Relaxed structures: Pm-3m KZnF3(100) on P42/mnm MgF2(100)

5 cells of KZnF3(100) on 6 of MgF2(100), with [02-1] along [001]; the film is strained by +1.7% and +0.7% in the plane and −0.6% along its normal. The learned potential PET-MAD placed the film on the substrate, for up to three pairs of terminations. DFT then relaxed up to 6 Å on each side of the interface, with the rest of the substrate held and the rest of the film rigid, and the same atoms of each slab alone.

The interface (171 F, 25 K, 48 Mg and 25 Zn atoms), relaxed in r2SCAN+rVV10:
269
Lattice="9.08 0 0 0 9.1727 0 0 0 51.2" pbc="T T F"
F -0.001 1.638 6.772
F 3.026 1.638 6.772
F 6.052 1.638 6.772
F -0.001 6.224 6.772
F 3.026 6.224 6.772
F 6.052 6.224 6.772
Mg 1.513 2.237 7.754
Mg 4.539 2.237 7.754
Mg 7.566 2.237 7.754
Mg 1.513 6.823 7.754
Mg 4.539 6.823 7.754
Mg 7.566 6.823 7.754
F 0 3.308 8.601
F 3.026 3.308 8.601
F 6.053 3.308 8.601
F 0 7.894 8.601
F 3.026 7.894 8.601
F 6.053 7.894 8.601
F 1.513 0.953 9.214
F 4.539 0.953 9.214
F 7.566 0.953 9.214
F 1.513 5.539 9.214
F 4.539 5.539 9.214
F 7.566 5.539 9.214
Mg -0.001 0.003 10.092
Mg 3.026 0.003 10.092
Mg 6.053 0.003 10.092
Mg -0.001 4.589 10.092
Mg 3.026 4.589 10.092
Mg 6.053 4.589 10.092
F 1.513 3.659 10.98
F 4.54 3.659 10.98
F 7.566 3.659 10.98
F 1.513 8.246 10.98
F 4.54 8.246 10.98
F 7.566 8.246 10.98
F 0 1.375 11.501
F 3.027 1.375 11.501
F 6.053 1.375 11.501
F 0 5.961 11.501
F 3.027 5.961 11.501
F 6.053 5.961 11.501
Mg 1.513 2.293 12.402
Mg 4.54 2.293 12.402
Mg 7.567 2.293 12.402
Mg 1.513 6.88 12.402
Mg 4.54 6.88 12.402
Mg 7.567 6.88 12.402
F 0 3.198 13.306
F 3.027 3.198 13.306
F 6.053 3.198 13.306
F 0 7.784 13.306
F 3.027 7.784 13.306
F 6.053 7.784 13.306
F 1.513 0.905 13.79
F 4.54 0.905 13.79
F 7.567 0.905 13.79
F 1.513 5.491 13.79
F 4.54 5.491 13.79
F 7.567 5.491 13.79
Mg 0 0 14.695
Mg 3.027 0 14.695
Mg 6.053 0 14.695
Mg 0 4.586 14.695
Mg 3.027 4.586 14.695
Mg 6.053 4.586 14.695
F 1.513 3.682 15.6
F 4.54 3.682 15.6
F 7.567 3.682 15.6
F 1.513 8.268 15.6
F 4.54 8.268 15.6
F 7.567 8.268 15.6
F 0 1.388 16.083
F 3.027 1.388 16.083
F 6.053 1.388 16.083
F 0 5.975 16.083
F 3.027 5.975 16.083
F 6.053 5.975 16.083
Mg 1.513 2.293 16.988
Mg 4.54 2.293 16.988
Mg 7.567 2.293 16.988
Mg 1.513 6.88 16.988
Mg 4.54 6.88 16.988
Mg 7.567 6.88 16.988
F 0 3.198 17.893
F 3.027 3.198 17.893
F 6.053 3.198 17.893
F 0 7.784 17.893
F 3.027 7.784 17.893
F 6.053 7.784 17.893
F 1.513 0.905 18.376
F 4.54 0.905 18.376
F 7.567 0.905 18.376
F 1.513 5.491 18.376
F 4.54 5.491 18.376
F 7.567 5.491 18.376
Mg 0 0 19.281
Mg 3.027 0 19.281
Mg 6.053 0 19.281
Mg 0 4.586 19.281
Mg 3.027 4.586 19.281
Mg 6.053 4.586 19.281
F 1.513 3.649 20.158
F 7.57 3.648 20.157
F 4.536 3.651 20.186
F 4.532 8.249 20.178
F 1.526 8.256 20.163
F 7.562 8.255 20.166
F 0.007 1.333 20.722
F 3.039 1.343 20.731
F 6.026 1.336 20.727
F 0.001 5.959 20.713
F 3.027 5.963 20.721
F 6.061 5.965 20.711
Mg 1.538 2.282 21.581
Mg 7.554 2.275 21.557
Mg 1.512 6.923 21.584
Mg 4.548 6.908 21.602
Mg 7.569 6.923 21.607
Mg 4.519 2.275 21.659
F 0.018 3.22 22.391
F 6.061 3.243 22.401
F 2.991 3.304 22.439
F 0.016 7.92 22.397
F 3.022 7.81 22.539
F 6.046 7.864 22.471
F 7.596 5.543 23.022
F 1.552 1.01 23.113
F 7.524 1.023 23.086
F 1.484 5.639 23.065
F 4.585 5.589 23.064
F 4.5 0.914 23.173
Mg 9.067 4.541 23.769
Mg 9.072 0.109 23.853
Mg 6.079 4.511 23.868
Mg 3.058 4.693 23.892
Mg 6.054 9.136 24
Mg 2.97 9.039 24.079
F 4.494 3.524 24.543
F 7.636 3.491 24.609
F 7.652 8.137 24.594
F 1.493 3.886 24.762
F 4.617 8.047 24.898
F 1.303 8.291 24.879
F 6.277 5.557 25.421
F 6.03 1.14 25.605
F 3.084 0.9 25.667
F 3.264 5.755 25.693
F 8.724 0.936 25.873
Zn 4.327 2.25 26.061
Zn 5.083 6.702 26.284
Zn 7.503 2.509 26.38
F 0.396 6.295 26.376
Zn 8.613 8.057 26.353
Zn 1.626 4.726 26.598
F 2.868 3.243 26.945
F 5.75 3.316 26.879
F 9.012 3.689 26.909
F 6.785 7.618 26.989
F 4.82 6.464 28.231
K 1.073 1.802 28.27
F 9.07 8.456 28.281
K 7.893 5.525 28.371
K 2.508 7.66 28.379
F 3.665 1.024 28.48
F 7.465 2.335 28.455
F 1.81 5.114 28.515
K 6.126 0.184 28.616
K 4.329 3.87 28.833
F 6.261 4.72 30.331
F 7.084 7.422 30.262
F 1.692 0.106 30.394
Zn 3.508 1.049 30.42
Zn 7.213 2.804 30.387
F 2.534 2.882 30.447
F 8.942 3.816 30.392
Zn 1.648 4.752 30.441
Zn 5.281 6.54 30.387
F 4.415 8.351 30.447
Zn 8.936 8.367 30.377
F 5.349 2.004 30.501
F 0.711 6.577 30.465
F 8.035 0.941 30.585
F 3.507 5.643 30.582
K 6.231 0.115 32.413
F 3.507 1.032 32.413
K 0.783 1.95 32.413
F 7.139 2.867 32.413
K 4.415 3.784 32.413
F 1.691 4.702 32.413
K 8.047 5.619 32.413
F 5.323 6.536 32.413
K 2.599 7.453 32.413
F 8.955 8.371 32.413
F 1.691 0.115 34.418
Zn 3.507 1.032 34.418
F 8.047 1.032 34.418
F 5.323 1.95 34.418
F 2.599 2.867 34.418
Zn 7.139 2.867 34.418
F 8.955 3.784 34.418
Zn 1.691 4.702 34.418
F 6.231 4.702 34.418
F 3.507 5.619 34.418
F 0.783 6.536 34.418
Zn 5.323 6.536 34.418
F 7.139 7.453 34.418
F 4.415 8.371 34.418
Zn 8.955 8.371 34.418
K 6.231 0.115 36.423
F 3.507 1.032 36.423
K 0.783 1.95 36.423
F 7.139 2.867 36.423
K 4.415 3.784 36.423
F 1.691 4.702 36.423
K 8.047 5.619 36.423
F 5.323 6.536 36.423
K 2.599 7.453 36.423
F 8.955 8.371 36.423
F 1.691 0.115 38.428
Zn 3.507 1.032 38.428
F 8.047 1.032 38.428
F 5.323 1.95 38.428
F 2.599 2.867 38.428
Zn 7.139 2.867 38.428
F 8.955 3.784 38.428
Zn 1.691 4.702 38.428
F 6.231 4.702 38.428
F 3.507 5.619 38.428
F 0.783 6.536 38.428
Zn 5.323 6.536 38.428
F 7.139 7.453 38.428
F 4.415 8.371 38.428
Zn 8.955 8.371 38.428
K 6.23 0.112 40.387
F 3.506 1.032 40.43
K 0.782 1.946 40.387
F 7.138 2.866 40.43
K 4.414 3.781 40.387
F 1.69 4.7 40.43
K 8.046 5.615 40.387
F 5.322 6.535 40.43
K 2.598 7.45 40.387
F 8.954 8.37 40.43
F 1.69 0.112 42.392
Zn 3.504 1.032 42.444
F 8.045 1.034 42.392
F 5.322 1.946 42.392
F 2.597 2.868 42.392
Zn 7.136 2.866 42.444
F 8.954 3.781 42.392
Zn 1.688 4.701 42.444
F 6.229 4.703 42.392
F 3.506 5.616 42.392
F 0.781 6.537 42.392
Zn 5.32 6.535 42.444
F 7.138 7.45 42.392
F 4.413 8.372 42.392
Zn 8.952 8.37 42.444
K 6.231 0.115 44.23
K 0.783 1.949 44.23
K 4.415 3.784 44.23
K 8.047 5.618 44.23
K 2.599 7.453 44.23
F 3.502 1.032 44.418
F 7.135 2.866 44.418
F 1.687 4.701 44.418
F 5.319 6.535 44.418
F 8.95 8.37 44.418

The strained slab of Pm-3m KZnF3(100) alone (75 F, 25 K and 25 Zn atoms), relaxed in r2SCAN+rVV10:
125
Lattice="9.08 0 0 0 9.1727 0 0 0 32" pbc="T T F"
F 1.692 0.117 6.977
F 8.048 1.035 6.991
F 5.324 1.952 6.977
F 2.6 2.869 6.991
F 8.957 3.787 6.977
F 6.232 4.704 6.991
F 3.509 5.621 6.977
F 0.784 6.538 6.991
F 7.141 7.456 6.977
F 4.416 8.373 6.991
Zn 3.509 1.035 7.059
Zn 7.141 2.869 7.059
Zn 1.692 4.704 7.059
Zn 5.324 6.538 7.059
Zn 8.957 8.373 7.059
K 6.234 0.117 8.959
F 3.509 1.034 9.024
K 0.786 1.952 8.959
F 7.141 2.869 9.024
K 4.418 3.786 8.959
F 1.693 4.703 9.024
K 8.05 5.621 8.959
F 5.325 6.537 9.024
K 2.602 7.455 8.959
F 8.957 8.372 9.024
F 1.694 0.117 11.01
Zn 3.51 1.034 11.025
F 8.049 1.034 11.011
F 5.326 1.951 11.01
F 2.601 2.868 11.011
Zn 7.142 2.868 11.025
F 8.958 3.786 11.01
Zn 1.694 4.703 11.025
F 6.233 4.703 11.011
F 3.51 5.62 11.01
F 0.785 6.537 11.011
Zn 5.326 6.537 11.025
F 7.142 7.455 11.01
F 4.417 8.372 11.011
Zn 8.958 8.372 11.025
K 6.235 0.117 13.015
F 3.511 1.034 13.015
K 0.787 1.951 13.015
F 7.143 2.868 13.015
K 4.419 3.785 13.015
F 1.695 4.703 13.015
K 8.051 5.62 13.015
F 5.327 6.537 13.015
K 2.603 7.455 13.015
F 8.959 8.372 13.015
F 1.695 0.117 15.02
Zn 3.511 1.034 15.02
F 8.051 1.034 15.02
F 5.327 1.951 15.02
F 2.603 2.868 15.02
Zn 7.143 2.868 15.02
F 8.959 3.785 15.02
Zn 1.695 4.703 15.02
F 6.235 4.703 15.02
F 3.511 5.62 15.02
F 0.787 6.537 15.02
Zn 5.327 6.537 15.02
F 7.143 7.455 15.02
F 4.419 8.372 15.02
Zn 8.959 8.372 15.02
K 6.235 0.117 17.025
F 3.511 1.034 17.025
K 0.787 1.951 17.025
F 7.143 2.868 17.025
K 4.419 3.785 17.025
F 1.695 4.703 17.025
K 8.051 5.62 17.025
F 5.327 6.537 17.025
K 2.603 7.455 17.025
F 8.959 8.372 17.025
F 1.695 0.117 19.03
Zn 3.511 1.034 19.03
F 8.051 1.034 19.03
F 5.327 1.951 19.03
F 2.603 2.868 19.03
Zn 7.143 2.868 19.03
F 8.959 3.785 19.03
Zn 1.695 4.703 19.03
F 6.235 4.703 19.03
F 3.511 5.62 19.03
F 0.787 6.537 19.03
Zn 5.327 6.537 19.03
F 7.143 7.455 19.03
F 4.419 8.372 19.03
Zn 8.959 8.372 19.03
K 6.235 0.113 20.988
F 3.511 1.033 21.031
K 0.787 1.947 20.988
F 7.143 2.867 21.031
K 4.419 3.782 20.988
F 1.695 4.702 21.031
K 8.051 5.617 20.988
F 5.327 6.536 21.031
K 2.603 7.451 20.988
F 8.959 8.371 21.031
F 1.694 0.113 22.993
Zn 3.508 1.033 23.046
F 8.05 1.035 22.994
F 5.326 1.948 22.993
F 2.602 2.869 22.994
Zn 7.14 2.868 23.046
F 8.958 3.782 22.993
Zn 1.692 4.702 23.046
F 6.234 4.704 22.994
F 3.51 5.617 22.993
F 0.785 6.539 22.994
Zn 5.324 6.537 23.046
F 7.142 7.451 22.993
F 4.418 8.373 22.994
Zn 8.956 8.371 23.046
K 6.236 0.116 24.832
K 0.788 1.95 24.832
K 4.42 3.785 24.832
K 8.052 5.62 24.832
K 2.604 7.454 24.832
F 3.507 1.033 25.02
F 7.139 2.868 25.02
F 1.691 4.702 25.02
F 5.323 6.537 25.02
F 8.955 8.371 25.02

The interface (171 F, 25 K, 48 Mg and 25 Zn atoms), relaxed in r2SCAN+rVV10:
269
Lattice="9.08 0 0 0 9.1727 0 0 0 51.84" pbc="T T F"
F -0.001 1.638 6.653
F 3.026 1.638 6.653
F 6.052 1.638 6.653
F -0.001 6.224 6.653
F 3.026 6.224 6.653
F 6.052 6.224 6.653
Mg 1.513 2.237 7.635
Mg 4.539 2.237 7.635
Mg 7.566 2.237 7.635
Mg 1.513 6.823 7.635
Mg 4.539 6.823 7.635
Mg 7.566 6.823 7.635
F 0 3.308 8.482
F 3.026 3.308 8.482
F 6.053 3.308 8.482
F 0 7.894 8.482
F 3.026 7.894 8.482
F 6.053 7.894 8.482
F 1.513 0.953 9.095
F 4.539 0.953 9.095
F 7.566 0.953 9.095
F 1.513 5.539 9.095
F 4.539 5.539 9.095
F 7.566 5.539 9.095
Mg -0.001 0.003 9.973
Mg 3.026 0.003 9.973
Mg 6.053 0.003 9.973
Mg -0.001 4.589 9.973
Mg 3.026 4.589 9.973
Mg 6.053 4.589 9.973
F 1.513 3.659 10.861
F 4.54 3.659 10.861
F 7.566 3.659 10.861
F 1.513 8.246 10.861
F 4.54 8.246 10.861
F 7.566 8.246 10.861
F 0 1.375 11.382
F 3.027 1.375 11.382
F 6.053 1.375 11.382
F 0 5.961 11.382
F 3.027 5.961 11.382
F 6.053 5.961 11.382
Mg 1.513 2.293 12.283
Mg 4.54 2.293 12.283
Mg 7.567 2.293 12.283
Mg 1.513 6.88 12.283
Mg 4.54 6.88 12.283
Mg 7.567 6.88 12.283
F 0 3.198 13.188
F 3.027 3.198 13.188
F 6.053 3.198 13.188
F 0 7.784 13.188
F 3.027 7.784 13.188
F 6.053 7.784 13.188
F 1.513 0.905 13.671
F 4.54 0.905 13.671
F 7.567 0.905 13.671
F 1.513 5.491 13.671
F 4.54 5.491 13.671
F 7.567 5.491 13.671
Mg 0 0 14.576
Mg 3.027 0 14.576
Mg 6.053 0 14.576
Mg 0 4.586 14.576
Mg 3.027 4.586 14.576
Mg 6.053 4.586 14.576
F 1.513 3.682 15.481
F 4.54 3.682 15.481
F 7.567 3.682 15.481
F 1.513 8.268 15.481
F 4.54 8.268 15.481
F 7.567 8.268 15.481
F 0 1.388 15.964
F 3.027 1.388 15.964
F 6.053 1.388 15.964
F 0 5.975 15.964
F 3.027 5.975 15.964
F 6.053 5.975 15.964
Mg 1.513 2.293 16.869
Mg 4.54 2.293 16.869
Mg 7.567 2.293 16.869
Mg 1.513 6.88 16.869
Mg 4.54 6.88 16.869
Mg 7.567 6.88 16.869
F 0 3.198 17.774
F 3.027 3.198 17.774
F 6.053 3.198 17.774
F 0 7.784 17.774
F 3.027 7.784 17.774
F 6.053 7.784 17.774
F 1.513 0.905 18.257
F 4.54 0.905 18.257
F 7.567 0.905 18.257
F 1.513 5.491 18.257
F 4.54 5.491 18.257
F 7.567 5.491 18.257
Mg 0 0 19.162
Mg 3.027 0 19.162
Mg 6.053 0 19.162
Mg 0 4.586 19.162
Mg 3.027 4.586 19.162
Mg 6.053 4.586 19.162
F 7.574 3.661 20.05
F 1.515 8.246 20.049
F 1.507 3.665 20.053
F 4.538 3.652 20.055
F 7.563 8.248 20.059
F 4.541 8.251 20.07
F 0 1.36 20.603
F 3.025 1.358 20.595
F 6.052 1.357 20.597
F 6.045 5.947 20.62
F 3.051 5.951 20.598
F 9.063 5.951 20.585
Mg 1.513 2.305 21.471
Mg 4.536 2.284 21.499
Mg 7.57 2.31 21.472
Mg 1.514 6.875 21.453
Mg 4.55 6.905 21.515
Mg 7.555 6.892 21.494
F 3.006 3.269 22.312
F 6.063 3.274 22.287
F 0.003 7.845 22.312
F 0.011 3.254 22.381
F 3.012 7.829 22.356
F 6.063 7.866 22.39
F 1.515 5.584 22.909
F 1.535 1.034 22.969
F 4.522 1.008 23.016
F 7.547 1.049 22.973
F 7.558 5.613 22.997
F 4.552 5.643 23.053
Mg 9.067 9.155 23.721
Mg 3.047 4.525 23.783
Mg 6.044 4.485 23.786
Mg 0.002 4.577 23.833
Mg 3.013 9.064 23.845
Mg 6.061 9.166 23.898
F 4.535 3.616 24.545
F 7.562 3.839 24.732
F 1.435 8.496 24.737
F 4.547 8.416 24.777
F 7.62 8.518 24.776
F 1.546 4.16 24.879
F 6.22 0.88 27.012
F 0.835 2.488 27.115
F 4.457 4.68 27.096
F 8.183 6.215 27.059
F 2.722 8.181 27.155
K 3.571 1.786 27.298
K 7.243 3.539 27.323
K 1.764 5.42 27.339
K 5.35 7.31 27.254
K 9.07 8.993 27.26
Zn 6.298 0.828 29.025
Zn 8.118 6.31 29.041
F 7.205 8.157 29.038
F 8.101 1.707 29.123
Zn 0.852 2.626 29.07
F 5.387 2.68 29.083
F 2.674 3.576 29.095
Zn 4.489 4.525 29.063
F 9.036 4.465 29.132
F 6.313 5.418 29.123
F 0.845 7.235 29.129
Zn 2.679 8.169 29.1
F 4.502 9.108 29.139
F 1.773 0.815 29.177
F 3.579 6.344 29.191
F 6.308 0.822 31.069
K 3.588 1.748 31.113
F 0.851 2.66 31.08
K 7.207 3.57 31.11
F 4.493 4.475 31.078
K 1.758 5.405 31.116
F 8.111 6.338 31.07
K 5.407 7.253 31.108
F 2.67 8.165 31.095
K 9.015 9.073 31.107
F 1.763 0.823 33.074
Zn 6.303 0.823 33.074
F 8.119 1.741 33.074
Zn 0.855 2.658 33.074
F 5.395 2.658 33.074
F 2.671 3.575 33.074
Zn 4.487 4.492 33.074
F 9.027 4.492 33.074
F 6.303 5.41 33.074
F 3.579 6.327 33.074
Zn 8.119 6.327 33.074
F 0.855 7.244 33.074
Zn 2.671 8.162 33.074
F 7.211 8.162 33.074
F 4.487 9.079 33.074
F 6.303 0.823 35.079
K 3.579 1.741 35.079
F 0.855 2.658 35.079
K 7.211 3.575 35.079
F 4.487 4.492 35.079
K 1.763 5.41 35.079
F 8.119 6.327 35.079
K 5.395 7.244 35.079
F 2.671 8.162 35.079
K 9.027 9.079 35.079
F 1.763 0.823 37.084
Zn 6.303 0.823 37.084
F 8.119 1.741 37.084
Zn 0.855 2.658 37.084
F 5.395 2.658 37.084
F 2.671 3.575 37.084
Zn 4.487 4.492 37.084
F 9.027 4.492 37.084
F 6.303 5.41 37.084
F 3.579 6.327 37.084
Zn 8.119 6.327 37.084
F 0.855 7.244 37.084
Zn 2.671 8.162 37.084
F 7.211 8.162 37.084
F 4.487 9.079 37.084
F 6.303 0.823 39.088
K 3.579 1.741 39.088
F 0.855 2.658 39.088
K 7.211 3.575 39.088
F 4.487 4.492 39.088
K 1.763 5.41 39.088
F 8.119 6.327 39.088
K 5.395 7.244 39.088
F 2.671 8.162 39.088
K 9.027 9.079 39.088
F 1.76 0.824 41.085
Zn 6.3 0.823 41.084
F 8.117 1.74 41.086
Zn 0.852 2.658 41.084
F 5.392 2.658 41.085
F 2.669 3.574 41.086
Zn 4.484 4.492 41.084
F 9.024 4.493 41.085
F 6.301 5.409 41.086
F 3.576 6.327 41.085
Zn 8.116 6.327 41.084
F 0.854 7.244 41.086
Zn 2.668 8.161 41.084
F 7.208 8.162 41.085
F 4.486 9.078 41.086
F 6.3 0.822 43.081
F 0.852 2.657 43.081
F 4.484 4.491 43.081
F 8.116 6.326 43.081
F 2.668 8.16 43.081
K 3.576 1.74 43.152
K 7.208 3.574 43.152
K 1.76 5.409 43.152
K 5.393 7.243 43.152
K 9.024 9.078 43.152
F 1.757 0.824 45.112
Zn 6.298 0.824 45.055
F 8.116 1.742 45.123
Zn 0.85 2.659 45.055
F 5.389 2.658 45.112
F 2.668 3.577 45.123
Zn 4.482 4.493 45.055
F 9.021 4.493 45.112
F 6.3 5.411 45.123
F 3.573 6.328 45.112
Zn 8.114 6.328 45.055
F 0.852 7.246 45.123
Zn 2.666 8.162 45.055
F 7.205 8.162 45.112
F 4.484 9.08 45.123

The strained slab of Pm-3m KZnF3(100) alone (75 F, 25 K and 25 Zn atoms), relaxed in r2SCAN+rVV10:
125
Lattice="9.08 0 0 0 9.1727 0 0 0 32" pbc="T T F"
F 6.298 0.832 6.981
F 0.851 2.667 6.981
F 4.482 4.501 6.981
F 8.114 6.336 6.981
F 2.666 8.17 6.981
K 3.577 1.748 7.168
K 7.209 3.583 7.168
K 1.761 5.418 7.168
K 5.393 7.252 7.168
K 9.025 9.087 7.168
F 1.76 0.833 9.004
Zn 6.299 0.832 8.954
F 8.118 1.747 9.005
Zn 0.851 2.666 8.954
F 5.392 2.667 9.004
F 2.67 3.581 9.005
Zn 4.483 4.501 8.954
F 9.024 4.502 9.004
F 6.302 5.416 9.005
F 3.576 6.336 9.004
Zn 8.115 6.335 8.954
F 0.854 7.25 9.005
Zn 2.667 8.17 8.954
F 7.208 8.171 9.004
F 4.486 9.085 9.005
F 6.301 0.831 10.97
K 3.579 1.749 11.011
F 0.853 2.666 10.97
K 7.211 3.583 11.011
F 4.485 4.5 10.97
K 1.763 5.418 11.011
F 8.117 6.335 10.97
K 5.395 7.252 11.011
F 2.669 8.169 10.97
K 9.027 9.087 11.011
F 1.762 0.833 12.97
Zn 6.302 0.833 12.97
F 8.118 1.75 12.97
Zn 0.854 2.667 12.97
F 5.394 2.667 12.97
F 2.67 3.585 12.97
Zn 4.486 4.502 12.97
F 9.026 4.502 12.97
F 6.302 5.419 12.97
F 3.578 6.336 12.97
Zn 8.118 6.336 12.97
F 0.854 7.254 12.97
Zn 2.67 8.171 12.97
F 7.21 8.171 12.97
F 4.486 9.088 12.97
F 6.302 0.833 14.975
K 3.578 1.75 14.975
F 0.854 2.667 14.975
K 7.21 3.585 14.975
F 4.486 4.502 14.975
K 1.762 5.419 14.975
F 8.118 6.336 14.975
K 5.394 7.254 14.975
F 2.67 8.171 14.975
K 9.026 9.088 14.975
F 1.762 0.833 16.979
Zn 6.302 0.833 16.979
F 8.118 1.75 16.979
Zn 0.854 2.667 16.979
F 5.394 2.667 16.979
F 2.67 3.585 16.979
Zn 4.486 4.502 16.979
F 9.026 4.502 16.979
F 6.302 5.419 16.979
F 3.578 6.336 16.979
Zn 8.118 6.336 16.979
F 0.854 7.254 16.979
Zn 2.67 8.171 16.979
F 7.21 8.171 16.979
F 4.486 9.088 16.979
F 6.302 0.833 18.984
K 3.578 1.75 18.984
F 0.854 2.667 18.984
K 7.21 3.585 18.984
F 4.486 4.502 18.984
K 1.762 5.419 18.984
F 8.118 6.336 18.984
K 5.394 7.254 18.984
F 2.67 8.171 18.984
K 9.026 9.088 18.984
F 1.759 0.833 20.981
Zn 6.299 0.833 20.98
F 8.117 1.749 20.982
Zn 0.851 2.667 20.98
F 5.391 2.668 20.981
F 2.669 3.584 20.982
Zn 4.483 4.502 20.98
F 9.023 4.502 20.981
F 6.301 5.418 20.982
F 3.575 6.337 20.981
Zn 8.115 6.336 20.98
F 0.853 7.253 20.982
Zn 2.667 8.171 20.98
F 7.207 8.171 20.981
F 4.485 9.087 20.982
F 6.299 0.832 22.977
K 3.576 1.749 23.047
F 0.851 2.666 22.977
K 7.208 3.584 23.047
F 4.483 4.501 22.977
K 1.76 5.418 23.047
F 8.115 6.335 22.977
K 5.392 7.253 23.047
F 2.667 8.17 22.977
K 9.024 9.087 23.047
F 1.756 0.833 25.008
Zn 6.297 0.833 24.951
F 8.115 1.752 25.019
Zn 0.849 2.668 24.951
F 5.388 2.668 25.008
F 2.667 3.586 25.019
Zn 4.481 4.503 24.951
F 9.02 4.503 25.008
F 6.299 5.421 25.019
F 3.572 6.337 25.008
Zn 8.113 6.337 24.951
F 0.851 7.255 25.019
Zn 2.665 8.172 24.951
F 7.204 8.171 25.008
F 4.483 9.09 25.019
